Relaxed point defects in Zn5Te4S (Imm2)

Each is one defect in a periodic cell, named by the atoms that it adds and removes. Nearby atoms may have rearranged, and its site needn't be the most stable one. Unless it was free, the lattice is the bulk crystal's, which may come from another functional.

One S vacancy (S4Te20Zn25, charge +2), loosely relaxed in r2SCAN+rVV10:
49
Lattice="-8.4081 0 5.9087 2.102 10.5294 2.9543 -4.2041 0 -11.8173" pbc="T T T"
Te -4.199 1.982 -10.131
Zn -6.294 1.813 -8.568
Te -6.322 4.074 -7.212
Te -2.099 8.48 -7.176
Zn -4.149 0.025 -5.945
Zn -4.257 4.237 -5.657
Zn -8.379 4.198 -5.63
Zn -4.198 8.698 -5.614
Te -4.218 6.43 -4.251
Te -8.4 2.007 -4.214
Te -4.29 2.013 -4.218
Te -8.39 6.363 -4.201
S -8.143 10.515 -4.241
S -4.12 10.519 -4.191
Zn -2.107 2.492 -3.034
Zn -6.121 10.521 -2.929
Zn -10.443 6.247 -2.651
Zn -6.29 6.338 -2.687
Zn -2.146 6.376 -2.685
Zn -10.502 1.924 -2.645
Zn -6.363 1.929 -2.604
Zn -9.722 10.496 -2.618
S -10.57 0 -1.296
S -6.554 -0.001 -1.269
Te -6.319 4.161 -1.276
Te -6.323 8.514 -1.26
Te -10.5 4.104 -1.194
Te -2.115 4.223 -1.186
Te -2.174 8.583 -1.249
Zn -0.009 8.061 -0.056
Zn -8.61 0.007 -0.026
Zn -8.368 4.25 0.306
Zn -4.277 4.244 0.271
Zn 0.043 4.181 0.287
Zn -8.412 8.602 0.326
Zn -4.28 8.622 0.326
Te -8.329 1.993 1.706
Te -4.177 2.021 1.666
Te -4.22 6.407 1.702
Te 0.01 6.315 1.79
Te -8.405 6.408 1.758
Zn -2.16 6.27 3.238
Zn -6.232 1.929 3.308
Zn -6.293 6.317 3.25
Zn -2.872 10.509 3.308
Te -2.088 8.484 4.633
Te -6.289 4.142 4.67
Te -6.242 8.555 4.663
Zn -4.143 8.575 6.269

One S vacancy (S4Te20Zn25, charge -2), loosely relaxed in r2SCAN+rVV10:
49
Lattice="-8.4081 0 5.9087 2.102 10.5294 2.9543 -4.2041 0 -11.8173" pbc="T T T"
Te -4.1 2.078 -10.09
Zn -6.274 1.853 -8.63
Te -2.159 8.695 -7.314
S -10.346 0.042 -7.216
Te -6.298 4.06 -7.157
Zn -8.333 0.004 -5.97
Zn -4.242 0.005 -5.869
Zn -8.441 4.226 -5.657
Zn -4.225 8.649 -5.67
Zn -4.192 4.079 -5.552
Te -8.357 2.004 -4.234
Te -8.448 6.397 -4.21
Te -4.195 6.381 -4.238
S -4.168 10.519 -4.239
Te -4.03 1.911 -4.083
Zn -6.231 1.807 -2.687
Zn -6.316 6.29 -2.702
Zn -10.581 6.371 -2.668
Zn -10.435 1.904 -2.609
Zn -2.096 6.23 -2.648
Zn -1.43 1.282 -1.969
S -10.558 -0.001 -1.252
Te -2.077 3.992 -1.278
Te -6.276 4.096 -1.276
Te -6.36 8.517 -1.306
Te -2.12 8.473 -1.264
Te -10.497 4.17 -1.236
Zn -4.248 8.601 0.244
Zn -8.501 8.708 0.237
Zn -8.365 4.244 0.293
Zn -4.153 4.184 0.287
Zn -0.021 4.31 0.299
Zn -0.589 9.292 0.962
Te -4.106 1.856 1.518
Te -8.399 2.018 1.673
Te -4.228 6.382 1.741
Te -8.404 6.459 1.685
Te -0.032 6.562 1.658
S -4.367 10.459 1.668
Zn -2.101 10.288 2.636
Zn -6.36 10.485 2.973
Zn -6.21 1.864 3.102
Zn -2.069 6.276 3.26
Zn -6.335 6.437 3.328
Te -6.323 4.125 4.599
Te -2.18 8.486 4.668
Te -6.517 8.611 4.813
Zn -8.363 0.27 5.619
Zn -4.295 8.67 6.187

One S vacancy (S4Te20Zn25, charge -1, atomic moments summing to 0.6 μB), relaxed in r2SCAN+rVV10:
49
Lattice="-8.4081 0 5.9087 2.102 10.5294 2.9543 -4.2041 0 -11.8173" pbc="T T T"
Te -4.135 2.074 -10.151
Zn -6.269 1.846 -8.616
Te -2.147 8.682 -7.308
S -10.405 0.037 -7.225
Te -6.278 4.053 -7.143
Zn -8.353 0.001 -5.96
Zn -4.211 0.002 -5.853
Zn -8.426 4.228 -5.652
Zn -4.209 8.655 -5.656
Zn -4.173 4.108 -5.534
Te -8.361 2.002 -4.238
Te -8.428 6.409 -4.224
Te -4.186 6.398 -4.213
S -4.164 10.516 -4.212
Te -4.026 1.92 -4.061
Zn -6.245 1.826 -2.683
Zn -10.457 1.879 -2.651
Zn -6.318 6.282 -2.689
Zn -10.556 6.367 -2.676
Zn -2.093 6.245 -2.624
Zn -1.704 1.293 -2.098
S -10.539 0.004 -1.251
Te -2.086 3.989 -1.25
Te -10.52 4.15 -1.265
Te -6.31 4.088 -1.252
Te -6.352 8.515 -1.296
Te -2.101 8.496 -1.21
Zn -8.482 8.705 0.249
Zn -8.422 4.238 0.304
Zn -4.19 4.193 0.301
Zn 0.011 4.33 0.265
Zn -4.255 8.601 0.266
Zn -0.355 9.233 0.831
Te -4.107 1.866 1.533
Te -8.414 2.012 1.722
Te -8.423 6.455 1.694
Te -0.026 6.565 1.67
S -4.314 10.471 1.68
Te -4.227 6.385 1.752
Zn -2.094 10.317 2.656
Zn -6.343 10.511 2.991
Zn -6.208 1.871 3.113
Zn -2.07 6.255 3.263
Zn -6.345 6.423 3.31
Te -6.298 4.127 4.591
Te -2.151 8.496 4.632
Te -6.515 8.605 4.802
Zn -8.384 0.232 5.627
Zn -4.289 8.668 6.164

One S vacancy (S4Te20Zn25, charge -3, atomic moments summing to 0.5 μB), loosely relaxed in r2SCAN+rVV10:
49
Lattice="-8.4081 0 5.9087 2.102 10.5294 2.9543 -4.2041 0 -11.8173" pbc="T T T"
Te -4.096 2.079 -10.067
Zn -6.281 1.855 -8.643
Te -2.142 8.689 -7.275
S -10.309 0.037 -7.208
S -6.244 0.006 -7.179
Te -6.327 4.082 -7.198
Zn -8.314 0 -5.979
Zn -4.216 0.025 -5.868
Zn -8.436 4.231 -5.652
Zn -4.259 4.097 -5.569
Zn -4.207 8.656 -5.647
Te -8.377 2.008 -4.234
Te -8.456 6.39 -4.19
Te -4.193 6.381 -4.231
Te -4.057 1.958 -4.108
Zn -6.247 1.823 -2.702
Zn -6.314 6.295 -2.699
Zn -10.602 6.378 -2.656
Zn -10.456 1.932 -2.586
Zn -2.108 6.189 -2.621
Zn -1.478 1.075 -2.089
S -10.543 0.006 -1.251
Te -2.062 3.929 -1.28
Te -6.271 4.104 -1.27
Te -6.358 8.518 -1.299
Te -2.128 8.47 -1.29
Te -10.508 4.192 -1.204
Zn -4.24 8.623 0.239
Zn -8.357 4.243 0.312
Zn -4.132 4.172 0.289
Zn -0.026 4.312 0.33
Zn -8.5 8.683 0.268
Zn -0.665 9.452 0.878
Te -4.127 1.843 1.528
Te -0.02 6.608 1.626
Te -8.379 2.024 1.677
Te -8.381 6.444 1.725
Te -4.201 6.387 1.714
S -4.394 10.478 1.66
Zn -2.137 10.218 2.654
Zn -6.357 10.503 2.973
Zn -6.208 1.865 3.125
Zn -2.041 6.303 3.227
Zn -6.268 6.43 3.335
Te -6.324 4.127 4.62
Te -2.173 8.455 4.723
Te -6.469 8.593 4.776
Zn -8.376 0.265 5.58
Zn -4.291 8.665 6.205

One Te vacancy (S5Te19Zn25, charge +2), relaxed in r2SCAN+rVV10:
49
Lattice="-8.4081 0 5.9087 2.102 10.5294 2.9543 -4.2041 0 -11.8173" pbc="T T T"
Te -4.191 1.924 -10.059
Zn -6.353 1.818 -8.569
Te -2.139 4.051 -7.153
Te -2.14 8.528 -7.185
S -10.485 0.019 -7.144
Te -6.27 4.053 -7.139
Zn -4.204 0.009 -5.92
Zn -8.392 4.175 -5.576
Zn -4.193 4.238 -5.55
Zn -4.209 8.642 -5.568
Te -8.41 6.424 -4.253
Te -8.384 1.973 -4.216
Te -4.202 1.999 -4.199
Te -4.206 6.424 -4.171
S -4.188 10.513 -4.187
Zn -6.278 10.508 -2.974
Zn -10.444 1.809 -2.653
Zn -2.064 6.338 -2.693
Zn -6.301 1.88 -2.646
Zn -2.107 1.933 -2.637
Zn -6.311 6.301 -2.647
Zn -10.07 6.275 -2.347
Te -6.312 8.522 -1.26
S -6.317 0.015 -1.232
S -2.091 0.047 -1.207
Te -6.33 4.111 -1.25
Te -2.163 4.178 -1.236
Te -2.133 8.518 -1.242
Zn -4.245 0.016 -0.054
Zn -8.4 0.017 -0.016
Zn 0.002 3.747 -0.002
Zn -0.001 9.16 -0.015
Zn -8.422 4.201 0.301
Zn -4.267 4.194 0.328
Zn -8.415 8.687 0.288
Zn -4.24 8.712 0.311
Te -8.405 2.005 1.717
Te -4.211 1.981 1.688
Te -8.413 6.422 1.667
Te -4.187 6.427 1.666
S -8.406 10.507 1.738
Zn -6.298 1.873 3.249
Zn -6.333 6.323 3.179
Zn -2.531 6.287 3.584
Te -6.256 4.153 4.636
Te -6.278 8.509 4.647
Te -2.073 8.56 4.632
Zn -4.191 8.721 6.213
Zn -6.251 10.508 8.816

One Te vacancy (S5Te19Zn25, charge -2), relaxed in r2SCAN+rVV10:
49
Lattice="-8.4081 0 5.9087 2.102 10.5294 2.9543 -4.2041 0 -11.8173" pbc="T T T"
Zn -5.443 1.868 -8.531
Zn -2.972 1.899 -8.541
S -10.386 0.007 -7.206
Te -2.145 4.219 -7.184
Te -2.096 8.843 -7.23
S -6.277 0.036 -7.101
Te -6.338 4.106 -7.149
Zn -8.377 0.09 -5.919
Zn -8.432 4.171 -5.557
Zn -4.239 4.306 -5.63
Zn -4.19 8.755 -5.611
Te -4.308 2.039 -4.228
Te -8.42 6.419 -4.16
Te -4.215 6.483 -4.185
Te -8.735 1.998 -4.107
Zn -2.106 10.503 -2.929
Zn -6.484 1.88 -2.69
Zn -2.168 1.864 -2.698
Zn -10.604 6.496 -2.651
Zn -2.103 6.308 -2.645
Zn -6.314 6.351 -2.615
Te -2.058 4.096 -1.265
S -6.34 0.025 -1.226
S -10.534 0.055 -1.184
Te -6.298 4.112 -1.23
Te -2.102 8.508 -1.215
Te -6.305 8.579 -1.226
Zn -8.445 0.034 0.022
Zn -4.184 0.062 -0.04
Zn -0.002 0.54 0.043
Zn 0.042 2.925 -0.022
Zn -8.45 4.233 0.275
Zn -4.144 4.155 0.307
Zn -4.208 8.649 0.347
Zn -8.438 8.763 0.322
Zn -0.016 8.53 0.411
Te 0.016 6.196 1.622
S -0.063 10.508 1.643
Te -8.327 2.03 1.739
Te -3.824 1.98 1.736
Te -4.193 6.384 1.726
Te -8.425 6.461 1.686
Zn -6.027 1.878 3.205
Zn -2.015 6.29 3.228
Zn -6.319 6.328 3.256
Te -6.296 4.105 4.64
Te -2.072 8.536 4.601
Te -6.302 8.535 4.691
Zn -4.135 8.651 6.215

One Te vacancy (S5Te19Zn25, charge -1, atomic moments summing to 0.6 μB), relaxed in r2SCAN+rVV10:
49
Lattice="-8.4081 0 5.9087 2.102 10.5294 2.9543 -4.2041 0 -11.8173" pbc="T T T"
Zn -5.542 1.929 -8.673
S -10.455 0.031 -7.176
S -6.235 0.085 -7.171
Te -6.283 4.096 -7.155
Te -2.153 4.184 -7.212
Te -2.11 8.775 -7.249
Zn -8.367 0.1 -5.94
Zn -8.432 4.178 -5.613
Zn -4.2 4.298 -5.596
Zn -4.182 8.729 -5.599
Te -4.291 2.03 -4.208
Te -8.408 6.415 -4.198
Te -8.684 2.014 -4.136
Te -4.163 6.468 -4.148
Zn -2.105 10.513 -2.942
Zn -11.234 1.953 -2.765
Zn -6.458 1.878 -2.669
Zn -2.145 1.876 -2.688
Zn -10.593 6.442 -2.704
Zn -6.304 6.35 -2.638
Zn -2.041 6.283 -2.583
S -2.111 0.011 -1.261
S -10.583 0.09 -1.27
Te -6.294 8.586 -1.256
S -6.332 0.023 -1.215
Te -2.017 4.042 -1.187
Te -6.29 4.119 -1.237
Te -2.101 8.522 -1.198
Zn -8.465 0.053 -0.017
Zn -4.181 0.054 0
Zn -0.001 0.432 0.021
Zn 0.031 3.007 0.307
Zn -8.443 4.226 0.257
Zn -4.154 4.172 0.315
Zn -8.442 8.752 0.279
Zn -4.223 8.644 0.36
Zn 0.001 8.561 0.411
Te 0 6.199 1.608
Te -8.342 2.031 1.715
Te -8.428 6.452 1.668
Te -3.878 1.995 1.759
Te -4.22 6.378 1.762
Zn -6.096 1.889 3.214
Zn -2.019 6.292 3.233
Zn -6.366 6.301 3.288
Te -2.088 8.53 4.637
Te -6.363 4.062 4.697
Te -6.336 8.55 4.658
Zn -4.201 8.665 6.207

One Te vacancy (S5Te19Zn25, charge -3, atomic moments summing to 0.5 μB), loosely relaxed in r2SCAN+rVV10:
49
Lattice="-8.4081 0 5.9087 2.102 10.5294 2.9543 -4.2041 0 -11.8173" pbc="T T T"
Zn -3.037 2.035 -8.67
Zn -5.479 1.883 -8.542
Te -6.346 4.125 -7.162
Te -2.112 8.815 -7.24
S -6.305 0.015 -7.102
Zn -4.201 0.017 -5.936
Zn -8.38 0.06 -5.925
Zn -8.47 4.168 -5.608
Zn -4.243 4.297 -5.642
Zn -4.195 8.735 -5.614
S -8.252 10.527 -4.293
Te -4.275 2.05 -4.213
Te -8.434 6.416 -4.193
Te -4.202 6.461 -4.173
Te -8.711 1.997 -4.129
Zn -6.469 1.874 -2.715
Zn -2.127 1.927 -2.651
Zn -2.097 6.245 -2.595
Zn -6.332 6.341 -2.646
Zn -10.603 6.488 -2.631
S -2.213 0.004 -1.325
S -10.557 0.098 -1.265
Te -10.537 4.208 -1.269
Te -2.1 8.523 -1.252
S -6.345 0.023 -1.239
Te -6.285 4.107 -1.24
Te -1.937 4.077 -1.161
Te -6.324 8.556 -1.222
Zn -4.209 0.08 -0.051
Zn 0.009 0.561 -0.086
Zn -8.484 0.021 -0.04
Zn -8.43 4.213 0.298
Zn -4.099 4.166 0.263
Zn -8.475 8.733 0.328
Zn -4.201 8.651 0.325
Zn -0.021 8.568 0.401
Zn 0.147 2.874 0.632
Te 0.037 6.238 1.601
Te -8.313 1.996 1.726
Te -3.838 1.998 1.73
Te -8.42 6.435 1.707
Te -4.198 6.384 1.71
Zn -6.026 1.922 3.228
Zn -2.009 6.296 3.19
Zn -6.303 6.266 3.285
Te -2.078 8.53 4.58
Te -6.379 4.08 4.692
Te -6.316 8.53 4.656
Zn -4.152 8.651 6.175

One Zn vacancy (S5Te20Zn24, charge -2), relaxed in r2SCAN+rVV10:
49
Lattice="-8.4081 0 5.9087 2.102 10.5294 2.9543 -4.2041 0 -11.8173" pbc="T T T"
Te -4.18 1.85 -10.238
Zn -6.195 1.875 -8.634
Te -2.094 8.699 -7.282
S -6.232 0.002 -7.173
Te -6.325 4.106 -7.172
Zn -8.319 0.009 -5.995
Zn -4.184 0.006 -5.935
Zn -4.102 8.66 -5.671
Zn -8.42 4.234 -5.601
Zn -4.213 4.238 -5.643
Te -8.404 2.002 -4.211
Te -4.214 2.024 -4.223
Te -8.431 6.422 -4.183
Te -4.222 6.42 -4.208
S -8.219 10.525 -4.172
Zn -10.595 1.881 -2.694
Zn -6.32 1.867 -2.654
Zn -6.325 6.323 -2.657
Zn -2.12 6.287 -2.672
Zn -2.144 1.811 -2.6
Zn -10.521 6.414 -2.555
Te -6.315 8.54 -1.259
Te -2.129 8.513 -1.281
Te -10.497 4.124 -1.248
Te -6.316 4.117 -1.235
Te -2.085 4.112 -1.234
Zn -4.277 0 -0.066
Zn -8.419 4.187 0.347
Zn -4.197 4.231 0.294
Zn -8.506 8.653 0.258
Zn -4.231 8.654 0.293
Zn -0.064 8.712 0.346
Zn 0.004 4.148 0.417
Te -4.183 2.012 1.68
Te -8.387 6.418 1.726
Te -4.204 6.422 1.73
Te 0.017 6.418 1.718
S -8.407 10.526 1.712
S -4.289 10.521 1.716
S -0.195 10.522 1.716
Te -8.389 1.978 1.771
Zn -6.352 10.524 2.976
Zn -6.222 1.811 3.313
Zn -6.296 6.332 3.313
Zn -2.077 6.314 3.253
Te -2.086 8.526 4.637
Te -6.325 4.112 4.677
Te -6.299 8.549 4.725
Zn -4.126 8.717 6.263

One interstitial S atom (S6Te20Zn25, charge -2), loosely relaxed in r2SCAN+rVV10:
51
Lattice="-8.4081 0 5.9087 2.102 10.5294 2.9543 -4.2041 0 -11.8173" pbc="T T T"
Te -4.192 2.016 -10.139
Zn -6.258 1.93 -8.515
S -6.465 0.02 -7.189
Te -6.288 4.119 -7.098
Te -1.962 8.558 -7.123
S -2.752 0.095 -7.038
Zn -4.613 0.076 -5.756
Zn -4.088 4.176 -5.693
Zn -8.476 3.987 -5.65
Zn -4.126 8.654 -5.611
Te -8.501 6.295 -4.424
Te -4.107 6.352 -4.312
S -8.391 10.511 -4.262
Te -8.394 1.867 -4.152
Te -4.232 2.103 -4.13
Zn -6.347 6.093 -3.02
Zn -6.372 10.374 -2.96
Zn -10.365 10.512 -2.965
Zn -2.056 1.906 -2.671
Zn -10.45 6.389 -2.685
Zn -10.56 1.79 -2.592
Zn -2.113 6.399 -2.632
Zn -6.253 1.812 -2.466
Te -6.27 8.182 -1.655
Te -10.458 4.135 -1.358
S -1.834 0.014 -1.284
Te -6.335 4.15 -1.265
Te -2.108 4.16 -1.256
Te -2.241 8.55 -1.152
S -5.606 0.117 -1.107
Zn -3.731 0.116 0.066
Zn -0.005 4.233 0.295
Zn -8.434 4.279 0.277
Zn -4.227 4.268 0.269
Zn -0.059 8.642 0.307
Zn -8.124 8.716 0.326
Zn -4.283 8.801 0.593
S -6.267 9.844 1.021
Te -8.427 1.99 1.593
Te -8.409 6.434 1.728
Te -4.13 2.094 1.755
Te -4.211 6.408 1.763
Te -0.019 6.41 1.753
Zn -6.979 10.498 3.017
Zn -6.328 1.805 3.149
Zn -6.321 6.302 3.276
Zn -2.125 6.311 3.307
Te -6.36 4.037 4.595
Te -6.365 8.524 4.681
Te -2.018 8.561 4.662
Zn -4.189 8.646 6.143

One interstitial S atom (S6Te20Zn25, charge -1, atomic moments summing to 0.7 μB), loosely relaxed in r2SCAN+rVV10:
51
Lattice="-8.4081 0 5.9087 2.102 10.5294 2.9543 -4.2041 0 -11.8173" pbc="T T T"
Te -4.201 2.01 -10.152
Zn -6.283 1.904 -8.565
S -6.457 0.007 -7.203
S -2.67 0.1 -7.05
Te -6.301 4.095 -7.132
Te -1.947 8.557 -7.129
Zn -4.594 0.031 -5.798
Zn -4.136 4.187 -5.692
Zn -8.456 4.031 -5.646
Zn -4.131 8.65 -5.634
Te -8.471 6.315 -4.38
Te -4.136 6.372 -4.292
S -8.379 10.508 -4.252
Te -8.392 1.896 -4.157
Te -4.198 2.068 -4.188
Zn -6.359 10.436 -2.971
Zn -10.377 10.515 -2.977
Zn -6.343 6.152 -2.941
Zn -2.063 1.913 -2.66
Zn -10.453 6.375 -2.684
Zn -2.11 6.356 -2.652
Zn -10.565 1.828 -2.622
Zn -6.23 1.866 -2.562
Te -6.263 8.271 -1.563
S -1.884 0.018 -1.268
Te -10.477 4.137 -1.336
Te -6.318 4.147 -1.27
S -5.697 0.107 -1.221
Te -2.108 4.149 -1.248
Te -2.2 8.523 -1.197
Zn -3.825 0.041 0.034
Zn 0.007 4.233 0.285
Zn -8.425 4.274 0.26
Zn -4.219 4.252 0.283
Zn -0.068 8.634 0.356
Zn -8.186 8.77 0.414
Zn -4.282 8.737 0.457
S -6.223 9.841 1.149
Te -8.41 2.027 1.642
Te -4.156 2.045 1.703
Te -8.4 6.431 1.724
Te -4.209 6.408 1.747
Te -0.019 6.397 1.763
Zn -6.925 10.512 3.144
Zn -6.299 1.816 3.175
Zn -6.309 6.301 3.274
Zn -2.129 6.298 3.299
Te -6.337 4.046 4.605
Te -6.377 8.489 4.732
Te -2.039 8.54 4.655
Zn -4.192 8.644 6.158

One interstitial Te atom (S5Te21Zn25, charge -2), loosely relaxed in r2SCAN+rVV10:
51
Lattice="-8.4081 0 5.9087 2.102 10.5294 2.9543 -4.2041 0 -11.8173" pbc="T T T"
Te -4.194 2.01 -10.148
Zn -6.235 1.938 -8.49
S -10.491 0.005 -7.249
S -6.471 0.026 -7.177
Te -2.02 8.547 -7.159
Te -6.261 4.124 -7.08
S -2.822 0.126 -7.021
Zn -8.568 4.073 -5.825
Zn -4.653 0.127 -5.712
Zn -4.071 4.11 -5.657
Zn -4.12 8.636 -5.542
Te -8.548 6.29 -4.472
Te -8.441 2.015 -4.316
Te -4.096 6.304 -4.309
Te -4.311 2.088 -4.039
Zn -6.392 5.994 -3.097
Zn -6.396 10.416 -2.969
Zn -10.319 10.513 -2.977
Zn -10.465 6.356 -2.696
Zn -10.528 1.764 -2.633
Zn -2.113 1.918 -2.628
Zn -2.113 6.37 -2.637
Zn -6.378 1.673 -2.386
Te -6.288 8.125 -1.808
Te -10.468 4.105 -1.364
S -1.777 0.019 -1.275
Te -6.376 4.085 -1.275
Te -2.14 4.165 -1.226
Te -2.187 8.54 -1.178
S -5.384 0.123 -0.964
Zn -8.136 8.607 0.073
Zn -9.277 0.034 0.2
Zn -3.532 0.1 0.23
Zn -4.274 4.249 0.269
Zn -0.018 4.233 0.297
Zn -8.452 4.297 0.274
Zn -0.033 8.646 0.335
Zn -3.878 8.773 0.805
Te -6.131 9.969 0.961
Te -8.494 2.041 1.637
Te -0.02 6.409 1.742
Te -8.431 6.476 1.68
Te -4.117 2.112 1.804
Te -4.188 6.374 1.803
Zn -6.359 1.816 3.117
Zn -6.367 6.377 3.231
Zn -2.077 6.293 3.326
Te -6.462 4.088 4.49
Te -1.991 8.522 4.716
Te -6.372 8.553 4.683
Zn -4.195 8.654 6.144

One interstitial Te atom (S5Te21Zn25, charge -1, atomic moments summing to 0.6 μB), loosely relaxed in r2SCAN+rVV10:
51
Lattice="-8.4081 0 5.9087 2.102 10.5294 2.9543 -4.2041 0 -11.8173" pbc="T T T"
Te -4.186 2.029 -10.142
Zn -6.23 1.947 -8.498
S -10.55 0.094 -7.28
S -6.433 0.04 -7.163
Te -2.199 8.559 -7.143
S -2.676 0.135 -7.047
Te -6.262 4.104 -7.044
Zn -8.483 0.084 -6.009
Zn -12.473 0.012 -5.927
Zn -4.568 0.105 -5.763
Zn -8.515 4.063 -5.704
Zn -4.113 4.194 -5.596
Zn -4.259 8.649 -5.543
Te -8.469 6.303 -4.403
Te -8.383 1.992 -4.17
Te -4.091 6.379 -4.209
Te -4.211 2.071 -4.095
Zn -6.272 6.039 -2.921
Zn -2.022 1.866 -2.675
Zn -10.45 6.37 -2.692
Zn -10.545 1.856 -2.639
Zn -2.065 6.287 -2.583
Zn -6.238 1.798 -2.469
Te -6.899 8.326 -2.009
Te -10.502 4.152 -1.316
Te -6.308 4.125 -1.212
Te -2.098 4.086 -1.233
Te -2.152 8.528 -1.227
S -5.657 0.146 -0.971
Zn -3.711 0.113 0.134
Zn -4.192 4.226 0.299
Zn 0.018 4.242 0.287
Zn -8.445 4.251 0.261
Zn -0.007 8.642 0.309
Zn -8.615 8.705 0.463
Te -6.119 9.501 0.616
Zn -3.731 8.696 0.805
Te -8.448 1.967 1.533
Te -8.414 6.382 1.734
Te 0.01 6.414 1.732
S 0.243 10.528 1.684
Te -4.106 2.087 1.798
Te -4.091 6.322 1.828
Zn -6.845 10.44 2.926
Zn -6.368 1.88 3.08
Zn -6.283 6.347 3.235
Zn -2.014 6.275 3.377
Te -6.378 4.084 4.545
Te -6.336 8.527 4.668
Te -2.076 8.549 4.687
Zn -4.212 8.685 6.189

One interstitial Zn atom (S5Te20Zn26, charge +2), relaxed in r2SCAN+rVV10:
51
Lattice="-8.4081 0 5.9087 2.102 10.5294 2.9543 -4.2041 0 -11.8173" pbc="T T T"
Te -4.193 2.033 -10.097
Zn -6.286 1.89 -8.562
Te -2.106 8.563 -7.158
S -10.507 0.017 -7.14
S -6.299 0.028 -7.135
Te -6.313 4.104 -7.123
Zn -8.408 0.163 -6.045
Zn -4.209 0.038 -5.912
Zn -4.203 4.243 -5.601
Zn -8.405 4.256 -5.589
Zn -4.208 8.719 -5.616
Te -8.42 2.018 -4.191
Te -4.174 2.033 -4.191
Te -8.441 6.447 -4.19
Te -4.203 6.458 -4.211
Zn -6.293 1.682 -2.772
Zn -6.325 6.355 -2.743
Zn -10.524 1.896 -2.624
Zn -2.073 1.87 -2.636
Zn -10.53 6.348 -2.644
Zn -2.28 6.322 -2.506
Te -6.304 4.105 -1.283
S -6.293 0.024 -1.175
S -2.077 0.03 -1.214
S -10.517 0.05 -1.198
Te -2.072 4.111 -1.23
Te -10.523 4.154 -1.248
Te -6.297 8.629 -1.218
Te -2.08 8.57 -1.241
Zn -8.425 0.035 0.006
Zn -4.153 0.034 -0.008
Zn -6.323 6.325 0.175
Zn -8.47 4.21 0.324
Zn -4.141 4.169 0.315
Zn 0.028 4.245 0.325
Zn -4.131 8.738 0.346
Zn 0.016 8.704 0.345
Zn -8.478 8.764 0.342
Te -8.387 2.025 1.718
Te -4.198 2.004 1.727
Te -0.008 6.443 1.713
Te -4.178 6.433 1.757
Te -8.449 6.458 1.782
Zn -6.301 1.889 3.273
Zn -1.954 6.308 3.396
Zn -6.31 6.351 3.38
Te -6.296 4.123 4.683
Te -6.306 8.587 4.681
Te -2.114 8.563 4.654
Zn -8.396 0.047 5.918
Zn -4.203 8.684 6.223

One interstitial Zn atom (S5Te20Zn26, charge +1, atomic moments summing to 0.6 μB), relaxed in r2SCAN+rVV10:
51
Lattice="-8.4081 0 5.9087 2.102 10.5294 2.9543 -4.2041 0 -11.8173" pbc="T T T"
Te -4.19 2.031 -10.11
Zn -6.283 1.902 -8.565
Te -2.108 8.559 -7.157
S -10.525 0.04 -7.149
S -6.279 0.046 -7.143
Te -6.301 4.108 -7.111
Zn -8.406 0.151 -6.027
Zn -4.197 0.032 -5.915
Zn -4.193 4.248 -5.586
Zn -8.406 4.276 -5.584
Zn -4.193 8.713 -5.583
Te -8.416 2.04 -4.204
Te -4.179 2.022 -4.2
Te -8.415 6.467 -4.185
Te -4.2 6.452 -4.182
Zn -6.297 1.739 -2.732
Zn -6.311 6.346 -2.688
Zn -10.515 1.887 -2.636
Zn -2.094 1.876 -2.632
Zn -10.513 6.345 -2.649
Zn -2.222 6.326 -2.514
Te -6.315 4.046 -1.301
Te -10.525 4.147 -1.252
Te -6.298 8.671 -1.29
S -10.505 0.026 -1.219
S -6.304 0.006 -1.196
S -2.092 0.027 -1.209
Te -2.102 4.106 -1.21
Te -2.101 8.573 -1.222
Zn -8.415 0.028 -0.001
Zn -4.182 0.019 -0.005
Zn -6.315 6.344 0.169
Zn -8.451 4.224 0.311
Zn -4.193 4.189 0.327
Zn 0.017 4.247 0.314
Zn -8.443 8.72 0.315
Zn -4.177 8.696 0.347
Zn 0.002 8.701 0.343
Te -8.399 2.024 1.715
Te -4.204 1.999 1.727
Te 0.01 6.441 1.713
Te -8.491 6.446 1.798
Te -4.125 6.416 1.799
Zn -6.307 1.909 3.272
Zn -6.309 6.349 3.33
Zn -1.962 6.314 3.384
Te -6.296 4.139 4.684
Te -6.314 8.574 4.678
Te -2.09 8.564 4.684
Zn -8.402 0.036 5.909
Zn -4.207 8.707 6.219

S in place of one Zn atom (S6Te20Zn24, charge +2), relaxed in r2SCAN+rVV10:
50
Lattice="-8.4081 0 5.9087 2.102 10.5294 2.9543 -4.2041 0 -11.8173" pbc="T T T"
Te -4.213 1.841 -10.143
Zn -6.332 1.862 -8.532
Te -2.11 8.56 -7.171
S -6.286 0 -7.137
Te -6.332 4.1 -7.149
Zn -4.195 0.014 -5.917
Zn -4.213 4.234 -5.609
Zn -4.189 8.656 -5.571
Zn -8.392 4.231 -5.525
Te -8.4 1.985 -4.211
Te -4.207 2.028 -4.193
Te -8.384 6.438 -4.191
Te -4.195 6.4 -4.182
S -8.388 10.497 -4.213
Zn -6.28 10.512 -2.97
Zn -2.078 1.776 -2.716
Zn -2.069 6.359 -2.685
Zn -10.482 1.872 -2.64
Zn -6.306 1.866 -2.638
Zn -10.439 6.295 -2.631
Zn -6.291 6.308 -2.632
Te -2.139 4.102 -1.263
Te -6.301 8.527 -1.255
Te -2.122 8.533 -1.26
S -6.303 -0.001 -1.233
Te -10.522 4.106 -1.249
Te -6.27 4.109 -1.248
Zn -0.008 8.72 0.221
Zn -8.391 4.229 0.275
S -0.051 4.283 0.284
Zn -8.399 8.681 0.29
Zn -4.217 8.679 0.304
Zn -4.255 4.24 0.389
Te -8.397 2 1.67
Te -4.201 1.993 1.713
Te -8.406 6.416 1.681
Te -4.206 6.437 1.735
S -8.422 10.528 1.714
S -0.012 10.511 1.71
Te -0.004 6.528 1.782
Zn -6.304 10.52 2.907
Zn -2.13 10.51 2.944
Zn -6.331 1.792 3.223
Zn -6.338 6.36 3.234
Zn -2.15 6.297 3.305
Te -6.241 4.106 4.602
Te -6.3 8.541 4.641
Te -2.067 8.525 4.657
Zn -4.196 8.646 6.178
Zn -6.287 10.435 8.713
